Relaxed surfaces of InTaSe2 (P-6m2)

Miller indices refer to the conventional cell with roughly a = 3.4 Å, c = 9.3 Å. A slab's termination, or an adsorbate's site, needn't be the most stable one. Unless it was free, the lattice is the bulk crystal's, which may come from another functional.

A (0001) slab with Se2Ta beyond the crystal's formula (1 In, 4 Se and 2 Ta atoms), relaxed in r2SCAN+rVV10:
7
Lattice="3.4126 0 0 -1.7063 2.9554 0 0 0 27.4864" pbc="T T F"
Se 0 0 7.436
Ta 0 1.97 9.097
Se 0 0 10.767
In 0 0 13.743
Se 0 0 16.72
Ta 0 1.97 18.39
Se 0 0 20.05

A (0001) slab (4 In, 8 Se and 4 Ta atoms), relaxed in r2SCAN+rVV10:
16
Lattice="3.4126 0 0 0 5.9108 0 0 0 33.4193" pbc="T T F"
In 0 1.658 8.273
Se 1.706 2.743 10.394
Se 0 5.632 10.356
Ta 0 1.694 12.062
Ta 1.706 4.715 12.067
Se 1.706 2.712 13.708
Se 0 5.668 13.739
In 1.706 2.775 16.71
In 0 5.736 16.71
Se 1.706 2.712 19.711
Se 0 5.668 19.68
Ta 0 1.694 21.358
Ta 1.706 4.715 21.353
Se 1.706 2.743 23.025
Se 0 5.632 23.063
In 0 1.658 25.146

A (0001) slab with In beyond the crystal's formula (2 In, 2 Se and 1 Ta atoms), relaxed in r2SCAN+rVV10:
5
Lattice="3.4126 0 0 -1.7063 2.9554 0 0 0 24.1597" pbc="T T F"
In 0 0 7.58
Se 0 0 10.416
Ta 0 1.97 12.08
Se 0 0 13.744
In 0 0 16.58
